Relaxed structures: I4/mcm Cr5B3(101) on P63/mmc Ru(10-10)

3 cells of Cr5B3(101) on 8 of Ru(10-10), with [010] along [1-210]; the film is strained by +1.4% and −0.1% in the plane and −0.1% along its normal. The learned potential PET-MAD placed the film on the substrate, for up to three pairs of terminations. DFT then relaxed up to 6 Å on each side of the interface, with the rest of the substrate held and the rest of the film rigid, and the same atoms of each slab alone.

The interface (45 B, 75 Cr and 80 Ru atoms), relaxed in r2SCAN+rVV10:
200
Lattice="-5.3983 0 0 -2.6992 -17.0677 0 0 0 35.84" pbc="T T F"
Ru -5.397 -13.872 6.727
Ru -2.698 -13.872 6.727
Ru -5.397 -9.605 6.727
Ru -2.698 -9.605 6.727
Ru -5.397 -5.338 6.727
Ru -2.698 -5.338 6.727
Ru -5.397 -1.071 6.727
Ru -2.698 -1.071 6.727
Ru -6.746 -16.005 7.389
Ru -4.047 -16.005 7.389
Ru -6.746 -11.738 7.389
Ru -4.047 -11.738 7.389
Ru -4.047 -7.471 7.389
Ru -1.348 -7.471 7.389
Ru -4.047 -3.204 7.389
Ru -1.348 -3.204 7.389
Ru -6.749 -13.869 8.912
Ru -4.05 -13.869 8.912
Ru -6.749 -9.602 8.912
Ru -4.05 -9.602 8.912
Ru -4.05 -5.335 8.912
Ru -1.35 -5.335 8.912
Ru -4.05 -1.068 8.912
Ru -1.35 -1.068 8.912
Ru -5.399 -16.003 9.682
Ru -2.699 -16.003 9.682
Ru -5.399 -11.736 9.682
Ru -2.699 -11.736 9.682
Ru -5.399 -7.469 9.682
Ru -2.699 -7.469 9.682
Ru -5.399 -3.202 9.682
Ru -2.699 -3.202 9.682
Ru -5.399 -13.868 11.267
Ru -2.7 -13.868 11.267
Ru -5.399 -9.601 11.267
Ru -2.7 -9.601 11.267
Ru -5.399 -5.334 11.267
Ru -2.7 -5.334 11.267
Ru -5.399 -1.067 11.267
Ru -2.7 -1.067 11.267
Ru -6.731 -15.993 12.032
Ru -4.035 -15.984 12.021
Ru -6.747 -11.732 12.049
Ru -4.069 -7.475 12.045
Ru -1.366 -7.467 12.049
Ru -1.341 -3.2 11.999
Ru -4.045 -11.738 12.06
Ru -4.05 -3.199 12.051
Ru -6.718 -13.86 13.628
Ru -6.784 -9.589 13.626
Ru -4.111 -9.611 13.629
Ru -4.107 -5.345 13.586
Ru -1.384 -5.338 13.61
Ru -4.017 -1.057 13.589
Ru -1.302 -1.055 13.58
Ru -4.017 -13.848 13.67
Ru -5.319 -15.986 14.325
Ru -2.67 -15.986 14.33
Ru -5.423 -3.205 14.289
Ru -2.663 -3.196 14.26
Ru -5.424 -11.724 14.388
Ru -2.683 -11.731 14.427
Ru -2.78 -7.467 14.372
Ru -5.453 -7.445 14.409
Ru -2.761 -5.289 15.817
Ru -5.375 -1.103 15.825
Ru -2.759 -9.553 15.921
Ru -5.439 -9.525 15.931
Ru -2.572 -1.131 15.884
Ru -5.34 -13.878 16.018
Ru -2.628 -13.9 16.009
Ru -5.504 -5.299 15.972
Ru -6.639 -16.171 16.502
Ru -3.956 -3.198 16.487
Ru -4.041 -11.794 16.678
Ru -1.542 -7.289 16.716
Ru -3.926 -16.097 16.757
Ru -6.686 -11.614 16.841
Ru -4.156 -7.475 16.869
Ru -1.119 -2.494 17.651
B -5.429 -15.118 17.921
B -2.44 -9.924 17.898
B -5.257 -4.225 17.853
Cr -1.99 -4.788 18.063
Cr -4.532 -9.997 18.319
Cr -3.761 -13.967 18.424
Cr -7.429 -15.524 18.535
Cr -6.318 -8.509 18.507
Cr -2.907 -0.435 18.511
Cr -5.495 -6.2 18.583
Cr -3.804 -2.633 18.594
Cr -2.816 -11.908 18.75
B -4.073 -16.035 18.927
B -6.572 -10.547 18.914
B -3.954 -4.793 18.939
Cr -5.518 -12.353 19.249
Cr -2.813 -6.662 19.216
Cr -0.199 -0.769 19.187
B -4.565 -7.985 19.586
B -7.349 -13.614 19.703
B -1.935 -2.168 19.655
Cr -2.802 -9.376 19.927
Cr -5.588 -3.661 19.931
Cr -5.603 -14.983 19.996
B -6.734 -16.799 20.193
B -4.035 -11.142 20.212
B -1.319 -5.465 20.161
Cr -2.85 -4.045 20.599
Cr -2.901 -15.388 20.718
Cr -5.527 -9.733 20.681
Cr -1.957 -0.067 20.743
Cr -1.917 -11.437 20.814
Cr -4.628 -5.789 20.755
Cr -6.384 -7.504 20.918
Cr -3.729 -1.777 20.929
Cr -3.72 -13.187 20.975
B -5.268 -11.767 21.321
B -2.56 -6.085 21.291
B -5.291 -0.373 21.303
Cr -3.688 -7.906 21.634
Cr -1.009 -2.205 21.638
Cr -6.41 -13.574 21.68
B -4.624 -3.576 21.943
B -4.651 -14.938 22.004
B -1.916 -9.263 21.967
Cr -6.426 -16.313 22.288
Cr -3.702 -10.622 22.285
Cr -1.005 -4.941 22.268
B -2.568 -12.441 22.61
B -5.258 -6.76 22.584
B -2.567 -1.063 22.583
Cr -3.71 -16.72 23.023
Cr -6.4 -11.025 23.032
Cr -3.703 -5.339 23.006
Cr -4.629 -12.756 23.148
Cr -1.929 -7.067 23.148
Cr -4.629 -1.378 23.148
Cr -2.854 -14.486 23.267
Cr -5.553 -8.796 23.267
Cr -2.854 -3.107 23.267
B -6.693 -13.066 23.708
B -3.994 -7.377 23.708
B -1.295 -1.688 23.708
Cr -5.556 -14.899 24.009
Cr -2.857 -9.21 24.009
Cr -5.556 -3.521 24.009
B -7.334 -16.247 24.335
B -4.635 -10.558 24.335
B -1.936 -4.869 24.335
Cr -2.853 -11.906 24.641
Cr -5.552 -6.217 24.641
Cr -2.853 -0.527 24.641
B -3.993 -13.759 24.935
B -1.294 -8.069 24.935
B -3.993 -2.38 24.935
Cr -5.546 -12.327 25.383
Cr -2.847 -6.638 25.383
Cr -5.546 -0.949 25.383
Cr -7.321 -14.063 25.495
Cr -4.622 -8.374 25.495
Cr -1.922 -2.684 25.495
Cr -3.71 -15.785 25.645
Cr -6.409 -10.095 25.645
Cr -3.71 -4.406 25.645
B -5.256 -14.374 26.079
B -2.556 -8.684 26.079
B -5.256 -2.995 26.079
Cr -6.407 -16.181 26.362
Cr -3.708 -10.492 26.362
Cr -1.008 -4.803 26.362
B -1.901 -11.821 26.695
B -4.6 -6.132 26.695
B -1.901 -0.443 26.695
Cr -3.662 -13.154 26.925
Cr -6.361 -7.465 26.925
Cr -3.662 -1.776 26.925
B -2.582 -15.072 27.305
B -5.281 -9.383 27.305
B -2.582 -3.693 27.305
Cr -6.431 -13.621 27.733
Cr -3.732 -7.932 27.733
Cr -1.033 -2.243 27.733
Cr -4.63 -15.283 28.007
Cr -5.517 -11.421 27.962
Cr -1.931 -9.594 28.007
Cr -2.817 -5.732 27.962
Cr -4.63 -3.904 28.007
Cr -0.118 -0.043 27.962
B -6.724 -15.661 28.462
B -4.025 -9.971 28.462
B -1.325 -4.282 28.462
Cr -2.992 -11.855 28.574
Cr -5.691 -6.165 28.574
Cr -2.992 -0.476 28.574
B -4.633 -13.208 28.84
B -1.933 -7.519 28.84
B -4.633 -1.83 28.84
Cr -2.926 -14.346 29.176
Cr -5.625 -8.656 29.176
Cr -2.926 -2.967 29.176

The strained slab of I4/mcm Cr5B3(101) alone (45 B and 75 Cr atoms), relaxed in r2SCAN+rVV10:
120
Lattice="-5.3983 0 0 -2.6992 -17.0677 0 0 0 25.6" pbc="T T F"
B -5.184 -15.571 7.145
B -2.485 -9.882 7.145
B -5.184 -4.193 7.145
Cr -7.21 -15.514 7.722
Cr -4.511 -9.825 7.722
Cr -1.811 -4.136 7.722
Cr -3.887 -14.012 7.826
Cr -6.586 -8.323 7.826
Cr -3.887 -2.634 7.826
B -3.843 -16.195 7.929
Cr -2.835 -11.789 7.944
B -6.542 -10.506 7.929
Cr -5.534 -6.1 7.944
B -3.843 -4.817 7.929
Cr -2.835 -0.411 7.944
Cr -5.53 -12.287 8.54
Cr -2.831 -6.598 8.54
Cr -5.53 -0.909 8.54
B -7.327 -13.578 8.849
B -4.628 -7.889 8.849
B -1.929 -2.2 8.849
Cr -5.557 -14.95 9.175
Cr -2.858 -9.261 9.175
Cr -5.557 -3.571 9.175
B -6.74 -16.779 9.443
B -4.04 -11.09 9.443
B -1.341 -5.401 9.443
Cr -2.865 -15.361 9.899
Cr -5.564 -9.672 9.899
Cr -2.865 -3.983 9.899
Cr -1.94 -11.386 9.997
Cr -4.639 -5.697 9.997
Cr -1.94 -0.008 9.997
Cr -3.714 -13.157 10.172
Cr -6.413 -7.468 10.172
Cr -3.714 -1.779 10.172
B -5.278 -11.719 10.564
B -2.579 -6.029 10.564
B -5.278 -0.34 10.564
Cr -6.402 -13.537 10.899
Cr -3.703 -7.847 10.899
Cr -1.004 -2.158 10.899
B -4.631 -14.903 11.224
B -1.932 -9.214 11.224
B -4.631 -3.525 11.224
Cr -6.41 -16.281 11.524
Cr -3.711 -10.592 11.524
Cr -1.012 -4.903 11.524
B -2.56 -12.395 11.829
B -5.259 -6.706 11.829
B -2.56 -1.017 11.829
Cr -3.705 -16.667 12.279
Cr -6.404 -10.977 12.279
Cr -3.705 -5.288 12.279
Cr -4.628 -12.709 12.394
Cr -1.929 -7.02 12.394
Cr -4.628 -1.331 12.394
Cr -2.853 -14.439 12.513
Cr -5.553 -8.75 12.513
Cr -2.853 -3.061 12.513
B -6.692 -13.019 12.953
B -3.993 -7.33 12.953
B -1.294 -1.641 12.953
Cr -5.555 -14.852 13.254
Cr -2.856 -9.163 13.254
Cr -5.555 -3.474 13.254
B -7.334 -16.201 13.581
B -4.634 -10.511 13.581
B -1.935 -4.822 13.581
Cr -2.852 -11.859 13.887
Cr -5.551 -6.17 13.887
Cr -2.852 -0.481 13.887
B -3.992 -13.712 14.18
B -1.293 -8.023 14.18
B -3.992 -2.333 14.18
Cr -5.545 -12.281 14.629
Cr -2.846 -6.591 14.629
Cr -0.147 -0.902 14.629
Cr -7.32 -14.016 14.741
Cr -4.621 -8.327 14.741
Cr -1.922 -2.638 14.741
Cr -3.709 -15.738 14.89
Cr -6.408 -10.049 14.89
Cr -3.709 -4.359 14.89
B -5.255 -14.327 15.325
B -2.556 -8.638 15.325
B -5.255 -2.948 15.325
Cr -6.406 -16.134 15.607
Cr -3.707 -10.445 15.607
Cr -1.008 -4.756 15.607
B -1.9 -11.774 15.94
B -4.6 -6.085 15.94
B -1.9 -0.396 15.94
Cr -3.661 -13.107 16.171
Cr -6.36 -7.418 16.171
Cr -3.661 -1.729 16.171
B -2.581 -15.025 16.55
B -5.28 -9.336 16.55
B -2.581 -3.647 16.55
Cr -6.43 -13.575 16.978
Cr -3.731 -7.885 16.978
Cr -1.032 -2.196 16.978
Cr -2.817 -17.064 17.207
Cr -5.516 -11.375 17.207
Cr -2.817 -5.685 17.207
Cr -4.629 -15.236 17.253
Cr -1.93 -9.547 17.253
Cr -4.629 -3.858 17.253
B -6.723 -15.614 17.707
B -4.024 -9.925 17.707
B -1.325 -4.235 17.707
Cr -2.991 -11.808 17.82
Cr -5.69 -6.119 17.82
Cr -2.991 -0.429 17.82
B -4.632 -13.161 18.086
B -1.933 -7.472 18.086
B -4.632 -1.783 18.086
Cr -2.925 -14.299 18.422
Cr -5.624 -8.61 18.422
Cr -2.925 -2.921 18.422

The interface (45 B, 75 Cr and 80 Ru atoms), relaxed in r2SCAN+rVV10:
200
Lattice="-5.3983 0 0 -2.6992 -17.0677 0 0 0 35.84" pbc="T T F"
Ru -5.397 -13.872 6.817
Ru -2.698 -13.872 6.817
Ru -5.397 -9.605 6.817
Ru -2.698 -9.605 6.817
Ru -5.397 -5.338 6.817
Ru -2.698 -5.338 6.817
Ru -5.397 -1.071 6.817
Ru -2.698 -1.071 6.817
Ru -6.746 -16.005 7.479
Ru -4.047 -16.005 7.479
Ru -6.746 -11.738 7.479
Ru -4.047 -11.738 7.479
Ru -4.047 -7.471 7.479
Ru -1.348 -7.471 7.479
Ru -4.047 -3.204 7.479
Ru -1.348 -3.204 7.479
Ru -6.749 -13.869 9.002
Ru -4.05 -13.869 9.002
Ru -6.749 -9.602 9.002
Ru -4.05 -9.602 9.002
Ru -4.05 -5.335 9.002
Ru -1.35 -5.335 9.002
Ru -4.05 -1.068 9.002
Ru -1.35 -1.068 9.002
Ru -5.399 -16.003 9.772
Ru -2.699 -16.003 9.772
Ru -5.399 -11.736 9.772
Ru -2.699 -11.736 9.772
Ru -5.399 -7.469 9.772
Ru -2.699 -7.469 9.772
Ru -5.399 -3.202 9.772
Ru -2.699 -3.202 9.772
Ru -5.399 -13.868 11.357
Ru -2.7 -13.868 11.357
Ru -5.399 -9.601 11.357
Ru -2.7 -9.601 11.357
Ru -5.399 -5.334 11.357
Ru -2.7 -5.334 11.357
Ru -5.399 -1.067 11.357
Ru -2.7 -1.067 11.357
Ru -6.753 -16.011 12.137
Ru -6.755 -11.742 12.091
Ru -4.059 -11.743 12.105
Ru -4.047 -7.47 12.098
Ru -1.347 -7.468 12.117
Ru -4.042 -3.18 12.148
Ru -1.339 -3.188 12.129
Ru -4.048 -15.998 12.154
Ru -6.768 -13.899 13.703
Ru -4.062 -13.899 13.747
Ru -6.758 -9.595 13.681
Ru -4.063 -9.601 13.69
Ru -4.028 -5.32 13.663
Ru -1.302 -5.318 13.67
Ru -1.346 -1.054 13.711
Ru -4.041 -1.062 13.758
Ru -5.464 -11.756 14.383
Ru -2.683 -11.755 14.366
Ru -5.384 -7.473 14.392
Ru -2.701 -7.465 14.376
Ru -5.449 -16.003 14.533
Ru -2.691 -16.023 14.506
Ru -5.393 -3.18 14.46
Ru -2.655 -3.186 14.478
Ru -2.626 -5.386 15.942
Ru -5.384 -5.347 15.931
Ru -2.718 -9.551 16.006
Ru -5.409 -9.544 16.012
Ru -2.687 -13.866 16.06
Ru -5.438 -13.791 16.079
Ru -2.687 -1.104 16.113
Ru -5.38 -1.088 16.163
Ru -4.078 -11.582 16.491
Ru -4.112 -15.917 16.749
Ru -6.84 -11.682 16.7
Ru -1.337 -7.548 16.664
Ru -3.985 -3.351 16.771
Ru -4.025 -7.426 16.853
Ru -1.315 -3.303 16.928
Ru -6.65 -15.936 17.062
B -3.191 -5.255 17.946
B -5.487 -10.79 17.994
B -2.923 -16.891 18.057
B -5.133 -14.461 18.205
B -2.544 -8.651 18.173
Cr -1.1 -5.883 18.163
Cr -3.904 -12.666 18.344
Cr -3.935 -1.152 18.255
B -5.145 -2.871 18.44
Cr -3.006 -14.686 18.747
Cr -6.589 -12.853 18.839
Cr -5.763 -8.712 18.81
Cr -1.264 -1.473 18.829
Cr -3.017 -3.162 19.022
Cr -2.076 -10.564 19.054
Cr -3.918 -7.102 19.057
Cr -4.828 -16.375 19.187
Cr -4.776 -4.846 19.267
B -6.388 -14.909 19.397
B -3.705 -9.206 19.429
B -1.016 -3.538 19.426
Cr -7.462 -16.742 19.918
Cr -4.792 -11.004 19.905
Cr -2.174 -5.326 19.951
B -2.971 -12.273 20.212
B -5.746 -6.66 20.169
B -3.01 -1.056 20.201
Cr -4.81 -13.759 20.411
Cr -2.111 -8.053 20.389
Cr -4.845 -2.348 20.495
B -3.646 -15.534 20.73
B -6.351 -9.83 20.713
B -3.676 -4.122 20.868
Cr -7.504 -14.133 21.17
Cr -4.807 -8.441 21.209
Cr -5.729 -15.82 21.348
Cr -3.021 -10.149 21.314
Cr -2.098 -2.762 21.255
Cr -6.644 -11.884 21.447
Cr -5.749 -4.435 21.382
Cr -3.974 -6.199 21.503
Cr -1.253 -0.511 21.47
B -7.8 -16.146 21.91
B -5.096 -10.464 21.904
B -2.406 -4.776 21.958
Cr -3.958 -12.32 22.206
Cr -1.264 -6.623 22.201
Cr -3.962 -0.923 22.219
B -5.737 -13.664 22.485
B -3.034 -7.982 22.495
B -5.738 -2.273 22.537
Cr -3.959 -15.011 22.818
Cr -6.664 -9.331 22.817
Cr -3.966 -3.634 22.877
B -5.098 -16.852 23.152
B -2.399 -11.163 23.152
B -5.098 -5.473 23.152
Cr -6.655 -15.432 23.593
Cr -3.956 -9.743 23.593
Cr -1.257 -4.053 23.593
Cr -5.734 -11.473 23.711
Cr -3.035 -5.784 23.711
Cr -0.336 -0.095 23.711
Cr -2.111 -13.203 23.827
Cr -4.81 -7.513 23.827
Cr -2.111 -1.824 23.827
B -3.67 -11.784 24.269
B -0.971 -6.095 24.269
B -3.67 -0.405 24.269
Cr -4.81 -13.606 24.565
Cr -2.111 -7.917 24.565
Cr -4.81 -2.227 24.565
B -3.032 -14.959 24.88
B -5.731 -9.27 24.88
B -3.032 -3.58 24.88
Cr -4.806 -16.32 25.205
Cr -2.107 -10.63 25.205
Cr -4.806 -4.941 25.205
B -6.381 -12.465 25.519
B -3.682 -6.776 25.519
B -0.983 -1.087 25.519
Cr -7.521 -16.723 25.931
Cr -4.822 -11.034 25.931
Cr -2.123 -5.345 25.931
Cr -3.039 -12.775 26.105
Cr -5.738 -7.086 26.105
Cr -3.039 -1.396 26.105
Cr -6.685 -14.48 26.209
Cr -3.986 -8.791 26.209
Cr -1.286 -3.102 26.209
B -5.119 -13.08 26.622
B -2.42 -7.391 26.622
B -5.119 -1.702 26.622
Cr -3.954 -14.896 26.884
Cr -6.653 -9.207 26.884
Cr -3.954 -3.518 26.884
B -5.759 -16.263 27.201
B -3.06 -10.574 27.201
B -5.759 -4.884 27.201
Cr -6.653 -11.864 27.573
Cr -3.953 -6.174 27.573
Cr -1.254 -0.485 27.573
B -2.36 -13.719 28.093
B -5.059 -8.03 28.093
B -2.36 -2.34 28.093
Cr -3.982 -12.351 28.194
Cr -1.283 -6.662 28.194
Cr -3.982 -0.973 28.194
Cr -7.616 -15.839 28.364
Cr -5.684 -14.247 28.369
Cr -4.917 -10.15 28.364
Cr -2.985 -8.558 28.369
Cr -2.218 -4.461 28.364
Cr -5.684 -2.869 28.369
B -3.675 -14.383 28.98
B -6.374 -8.694 28.98
B -3.675 -3.005 28.98
Cr -4.767 -16.185 29.071
Cr -2.067 -10.496 29.071
Cr -4.767 -4.807 29.071

The strained slab of I4/mcm Cr5B3(101) alone (45 B and 75 Cr atoms), relaxed in r2SCAN+rVV10:
120
Lattice="-5.3983 0 0 -2.6992 -17.0677 0 0 0 24" pbc="T T F"
B -3.086 -16.649 6.518
B -5.785 -10.96 6.518
B -3.086 -5.27 6.518
Cr -4.079 -12.278 6.693
Cr -1.379 -6.589 6.693
Cr -4.078 -0.9 6.693
B -5.072 -14.1 6.816
B -2.373 -8.411 6.816
B -5.072 -2.721 6.816
Cr -3.027 -14.421 7.325
Cr -5.726 -8.731 7.325
Cr -3.027 -3.043 7.325
Cr -6.553 -12.689 7.359
Cr -3.854 -7 7.359
Cr -1.155 -1.311 7.359
Cr -4.712 -16.1 7.625
Cr -2.013 -10.41 7.625
Cr -4.712 -4.721 7.625
B -6.346 -14.758 7.754
B -3.647 -9.069 7.753
B -0.948 -3.38 7.754
Cr -7.405 -16.544 8.279
Cr -4.706 -10.855 8.279
Cr -2.007 -5.166 8.28
B -2.95 -12.23 8.566
B -5.649 -6.54 8.566
B -2.95 -0.851 8.566
Cr -4.752 -13.581 8.899
Cr -2.053 -7.892 8.899
Cr -4.752 -2.203 8.899
B -3.595 -15.375 9.203
B -6.294 -9.685 9.203
B -3.595 -3.996 9.203
Cr -7.442 -13.986 9.606
Cr -4.743 -8.297 9.606
Cr -2.043 -2.607 9.606
Cr -5.678 -15.676 9.757
Cr -2.979 -9.987 9.757
Cr -5.679 -4.298 9.757
Cr -6.603 -11.742 9.877
Cr -3.904 -6.053 9.877
Cr -1.204 -0.364 9.877
B -7.738 -16.009 10.324
B -5.039 -10.32 10.324
B -2.34 -4.631 10.324
Cr -3.9 -12.158 10.62
Cr -1.2 -6.469 10.62
Cr -3.9 -0.78 10.62
B -5.68 -13.508 10.934
B -2.981 -7.819 10.934
B -5.68 -2.13 10.934
Cr -3.899 -14.871 11.255
Cr -6.598 -9.182 11.255
Cr -3.899 -3.492 11.255
B -5.038 -16.701 11.562
B -2.339 -11.012 11.562
B -5.038 -5.322 11.562
Cr -6.595 -15.281 12.003
Cr -3.895 -9.592 12.003
Cr -1.196 -3.902 12.003
Cr -2.974 -17.011 12.121
Cr -5.674 -11.322 12.121
Cr -2.974 -5.633 12.121
Cr -7.448 -13.052 12.237
Cr -4.749 -7.362 12.237
Cr -2.05 -1.673 12.237
B -3.609 -11.633 12.679
B -6.309 -5.944 12.679
B -3.609 -0.254 12.679
Cr -4.749 -13.455 12.975
Cr -2.05 -7.765 12.975
Cr -4.75 -2.076 12.975
B -2.971 -14.808 13.29
B -5.67 -9.118 13.29
B -2.971 -3.429 13.29
Cr -4.745 -16.169 13.615
Cr -2.046 -10.479 13.615
Cr -4.745 -4.79 13.615
B -6.321 -12.314 13.929
B -3.621 -6.625 13.929
B -0.922 -0.935 13.929
Cr -7.46 -16.572 14.341
Cr -4.761 -10.883 14.341
Cr -2.062 -5.194 14.341
Cr -2.978 -12.624 14.516
Cr -5.677 -6.935 14.516
Cr -2.978 -1.245 14.516
Cr -6.624 -14.329 14.619
Cr -3.925 -8.64 14.619
Cr -1.226 -2.951 14.619
B -5.058 -12.929 15.032
B -2.359 -7.24 15.032
B -5.058 -1.551 15.032
Cr -3.893 -14.745 15.294
Cr -6.592 -9.056 15.294
Cr -3.893 -3.366 15.294
B -5.699 -16.112 15.611
B -2.999 -10.423 15.611
B -5.699 -4.733 15.611
Cr -6.592 -11.713 15.983
Cr -3.893 -6.023 15.983
Cr -1.193 -0.334 15.983
B -2.299 -13.568 16.503
B -4.998 -7.878 16.503
B -2.299 -2.189 16.503
Cr -3.921 -12.2 16.604
Cr -1.222 -6.511 16.604
Cr -3.921 -0.821 16.604
Cr -7.555 -15.688 16.774
Cr -5.624 -14.096 16.779
Cr -4.856 -9.999 16.774
Cr -2.925 -8.407 16.779
Cr -2.157 -4.309 16.774
Cr -5.624 -2.718 16.779
B -3.614 -14.232 17.39
B -6.313 -8.543 17.39
B -3.614 -2.854 17.39
Cr -4.706 -16.034 17.481
Cr -2.007 -10.345 17.481
Cr -4.706 -4.655 17.481

The interface (45 B, 75 Cr and 80 Ru atoms), relaxed in r2SCAN+rVV10:
200
Lattice="-5.3983 0 0 -2.6992 -17.0677 0 0 0 35.84" pbc="T T F"
Ru -5.397 -13.872 6.776
Ru -2.698 -13.872 6.776
Ru -5.397 -9.605 6.776
Ru -2.698 -9.605 6.776
Ru -5.397 -5.338 6.776
Ru -2.698 -5.338 6.776
Ru -5.397 -1.071 6.776
Ru -2.698 -1.071 6.776
Ru -6.746 -16.005 7.438
Ru -4.047 -16.005 7.438
Ru -6.746 -11.738 7.438
Ru -4.047 -11.738 7.438
Ru -4.047 -7.471 7.438
Ru -1.348 -7.471 7.438
Ru -4.047 -3.204 7.438
Ru -1.348 -3.204 7.438
Ru -6.749 -13.869 8.961
Ru -4.05 -13.869 8.961
Ru -6.749 -9.602 8.961
Ru -4.05 -9.602 8.961
Ru -4.05 -5.335 8.961
Ru -1.35 -5.335 8.961
Ru -4.05 -1.068 8.961
Ru -1.35 -1.068 8.961
Ru -5.399 -16.003 9.731
Ru -2.699 -16.003 9.731
Ru -5.399 -11.736 9.731
Ru -2.699 -11.736 9.731
Ru -5.399 -7.469 9.731
Ru -2.699 -7.469 9.731
Ru -5.399 -3.202 9.731
Ru -2.699 -3.202 9.731
Ru -5.399 -13.868 11.315
Ru -2.7 -13.868 11.315
Ru -5.399 -9.601 11.315
Ru -2.7 -9.601 11.315
Ru -5.399 -5.334 11.315
Ru -2.7 -5.334 11.315
Ru -5.399 -1.067 11.315
Ru -2.7 -1.067 11.315
Ru -6.766 -16 12.043
Ru -4.054 -16.003 12.05
Ru -6.736 -11.721 12.087
Ru -4.038 -11.726 12.069
Ru -4.037 -7.452 12.124
Ru -1.336 -7.466 12.114
Ru -4.059 -3.219 12.091
Ru -1.358 -3.213 12.076
Ru -4.038 -13.852 13.635
Ru -6.761 -13.845 13.636
Ru -4 -9.584 13.644
Ru -4.111 -1.088 13.636
Ru -1.403 -1.073 13.633
Ru -6.705 -9.584 13.696
Ru -1.345 -5.358 13.696
Ru -4.047 -5.347 13.742
Ru -5.463 -15.993 14.29
Ru -2.746 -16.019 14.32
Ru -5.339 -11.705 14.366
Ru -2.68 -11.713 14.408
Ru -5.491 -3.216 14.436
Ru -2.688 -3.212 14.387
Ru -5.374 -7.474 14.499
Ru -2.652 -7.483 14.491
Ru -5.366 -13.852 15.889
Ru -2.715 -13.9 15.902
Ru -2.738 -1.029 15.877
Ru -5.299 -9.632 16.011
Ru -2.649 -5.33 16.021
Ru -5.502 -0.984 16.049
Ru -2.607 -9.639 16.069
Ru -5.352 -5.313 16.11
Ru -4.244 -16.007 16.529
Ru -4.135 -2.979 16.531
Ru -6.787 -15.936 16.611
Ru -6.66 -11.85 16.643
Ru -3.905 -11.841 16.836
Ru -3.965 -7.554 16.823
Ru -1.406 -3.075 16.861
Ru -1.206 -7.431 17.024
Cr -6.501 -9.678 18.128
B -2.521 -6.051 18.101
B -5 -0.176 18.101
Cr -3.618 -4.268 18.19
Cr -3.261 -15.247 18.275
B -5.321 -11.419 18.273
Cr -1.75 -0.683 18.435
Cr -3.773 -9.982 18.66
Cr -4.626 -6.187 18.679
Cr -6.145 -15.844 18.809
Cr -5.535 -13.537 18.827
Cr -1.98 -11.74 18.843
Cr -0.96 -4.495 18.762
Cr -5.37 -2.223 18.873
Cr -2.808 -7.957 19.05
B -3.983 -12.115 19.213
B -1.235 -6.536 19.24
B -3.787 -0.82 19.244
Cr -2.695 -2.663 19.577
Cr -5.516 -8.325 19.655
Cr -2.796 -13.895 19.754
B -4.568 -3.963 20.035
B -4.525 -15.224 20.071
B -1.942 -9.681 20.055
Cr -2.714 -16.737 20.213
Cr -5.512 -10.999 20.315
Cr -2.758 -5.384 20.268
B -1.184 -1.45 20.485
B -6.617 -12.811 20.578
B -3.965 -7.14 20.574
Cr -5.498 -5.747 21.031
Cr -2.713 -0.053 20.973
Cr -4.576 -13.126 21.132
Cr -2.82 -11.418 21.057
Cr -4.514 -1.769 21.099
Cr -1.875 -7.451 21.157
Cr -6.324 -14.852 21.28
Cr -3.674 -9.187 21.3
Cr -0.915 -3.496 21.254
B -2.493 -13.435 21.741
B -5.212 -7.764 21.704
B -2.464 -2.076 21.659
Cr -3.606 -15.297 22.018
Cr -6.347 -9.588 22.03
Cr -3.613 -3.91 22.011
B -7.225 -16.652 22.284
B -4.575 -10.95 22.336
B -1.857 -5.265 22.308
Cr -3.639 -6.624 22.64
Cr -0.908 -0.942 22.614
Cr -6.336 -12.312 22.654
B -5.184 -14.141 22.949
B -5.182 -2.762 22.934
B -2.502 -8.45 22.959
Cr -3.632 -12.721 23.39
Cr -6.331 -7.032 23.39
Cr -3.632 -1.343 23.39
Cr -7.252 -14.45 23.508
Cr -4.553 -8.761 23.508
Cr -1.854 -3.072 23.508
Cr -5.478 -16.18 23.626
Cr -2.778 -10.491 23.626
Cr -5.478 -4.801 23.626
B -3.918 -14.76 24.067
B -6.617 -9.071 24.067
B -3.918 -3.382 24.067
Cr -2.778 -16.588 24.359
Cr -5.477 -10.899 24.359
Cr -2.778 -5.209 24.359
B -7.256 -12.251 24.688
B -4.557 -6.561 24.688
B -1.858 -0.872 24.688
Cr -5.476 -13.601 25.007
Cr -2.777 -7.912 25.007
Cr -5.476 -2.223 25.007
B -6.614 -15.448 25.3
B -3.914 -9.759 25.3
B -1.215 -4.07 25.3
Cr -2.771 -14.015 25.739
Cr -5.47 -8.326 25.739
Cr -2.771 -2.636 25.739
Cr -4.556 -15.769 25.867
Cr -1.857 -10.08 25.867
Cr -4.556 -4.39 25.867
Cr -3.611 -11.777 26.01
Cr -6.31 -6.088 26.01
Cr -3.611 -0.399 26.01
B -7.873 -16.076 26.411
B -5.174 -10.386 26.411
B -2.475 -4.697 26.411
Cr -6.327 -12.182 26.696
Cr -3.628 -6.492 26.696
Cr -0.929 -0.803 26.696
B -4.538 -13.515 27.061
B -1.839 -7.826 27.061
B -4.538 -2.137 27.061
Cr -6.3 -14.874 27.334
Cr -3.601 -9.185 27.334
Cr -0.902 -3.496 27.334
B -5.221 -16.709 27.83
B -2.522 -11.019 27.83
B -5.221 -5.33 27.83
Cr -3.59 -15.337 28.006
Cr -6.289 -9.648 28.006
Cr -3.59 -3.959 28.006
Cr -2.744 -13.074 28.25
Cr -5.443 -7.385 28.25
Cr -2.744 -1.696 28.25
Cr -7.314 -17.035 28.294
Cr -4.615 -11.345 28.294
Cr -1.916 -5.656 28.294
B -6.634 -11.681 28.764
B -3.935 -5.992 28.764
B -1.236 -0.303 28.764
Cr -5.665 -13.521 28.937
Cr -2.966 -7.831 28.937
Cr -5.665 -2.142 28.937
B -7.365 -14.804 29.106
B -4.665 -9.114 29.106
B -1.966 -3.425 29.106
